Relaxed crystal structures

ScMnSi2 (Pmmn), relaxed in r2SCAN:
{"group": "Pmmn", "origin": 2, "cell": {"a": 3.903, "b": 9.354, "c": 6.742}, "sites": [["Sc", "2a", 0.25, 0.25, 0.0561], ["Sc", "2b", 0.25, 0.75, 0.3937], ["Mn", "4e", 0.25, 0.5038, 0.7313], ["Si", "4e", 0.25, 0.1075, 0.4113], ["Si", "4e", 0.25, 0.5659, 0.0789]]}

ScMn2Ir3Si3 (Pnma), relaxed in r2SCAN:
{"group": "Pnma", "cell": {"a": 18.811, "b": 3.914, "c": 7.213}, "sites": [["Sc", "4c", 0.0064, 0.25, 0.6842], ["Mn", "4c", 0.3412, 0.25, 0.6804], ["Mn", "4c", 0.6753, 0.25, 0.6796], ["Ir", "4c", 0.0539, 0.25, 0.0633], ["Ir", "4c", 0.3848, 0.25, 0.0631], ["Ir", "4c", 0.7237, 0.25, 0.0579], ["Si", "4c", 0.0998, 0.25, 0.3736], ["Si", "4c", 0.4234, 0.25, 0.382], ["Si", "4c", 0.7582, 0.25, 0.3727]]}

ScZrMn2Si2 (P21/c), relaxed in r2SCAN:
{"group": "P2_1/c", "cell": {"a": 7.69, "b": 7.727, "c": 6.609, "beta": 90.04}, "sites": [["Sc", "4e", 0.1251, 0.6774, 0.0244], ["Zr", "4e", 0.6251, 0.6771, 0.0239], ["Mn", "4e", 0.1267, 0.061, 0.142], ["Mn", "4e", 0.6233, 0.061, 0.1448], ["Si", "4e", 0.1243, 0.3734, 0.27], ["Si", "4e", 0.626, 0.3722, 0.2704]]}

ScMn4Si2 (P42/mnm), relaxed in r2SCAN:
{"group": "P4_2/mnm", "cell": {"a": 7.275, "c": 3.858}, "sites": [["Sc", "2b", 0, 0, 0.5], ["Mn", "8i", 0.0939, 0.6519, 0], ["Si", "4f", 0.2096, 0.2096, 0]]}

ScMn2Si (C2), relaxed in r2SCAN:
{"group": "C2", "cell": {"a": 8.999, "b": 5.169, "c": 8.487, "beta": 110.93}, "sites": [["Sc", "2a", 0, 0, 0], ["Sc", "4c", 0.143, 0.9908, 0.4233], ["Mn", "4c", 0.0861, 0.4978, 0.2505], ["Mn", "4c", 0.1677, 0.255, 0.7594], ["Mn", "4c", 0.1725, 0.7588, 0.7595], ["Si", "2b", 0, 0.4987, 0.5], ["Si", "4c", 0.1558, 0.5133, 0.9995]]}

Sc3Mn2Si3 (Cmcm), relaxed in r2SCAN:
{"group": "Cmcm", "cell": {"a": 3.969, "b": 10.389, "c": 13.135}, "sites": [["Sc", "8f", 0, 0.4302, 0.1149], ["Sc", "4c", 0, 0.1443, 0.25], ["Mn", "8f", 0, 0.7199, 0.0855], ["Si", "8f", 0, 0.1046, 0.0407], ["Si", "4c", 0, 0.844, 0.25]]}

LuScMn2Si2 (P21/c), relaxed in r2SCAN:
{"group": "P2_1/c", "cell": {"a": 7.916, "b": 7.777, "c": 6.704, "beta": 90.02}, "sites": [["Sc", "4e", 0.1252, 0.682, 0.025], ["Lu", "4e", 0.6248, 0.6823, 0.0234], ["Mn", "4e", 0.1213, 0.0644, 0.1422], ["Mn", "4e", 0.6291, 0.0634, 0.1452], ["Si", "4e", 0.1207, 0.3786, 0.2693], ["Si", "4e", 0.6294, 0.3803, 0.2737]]}
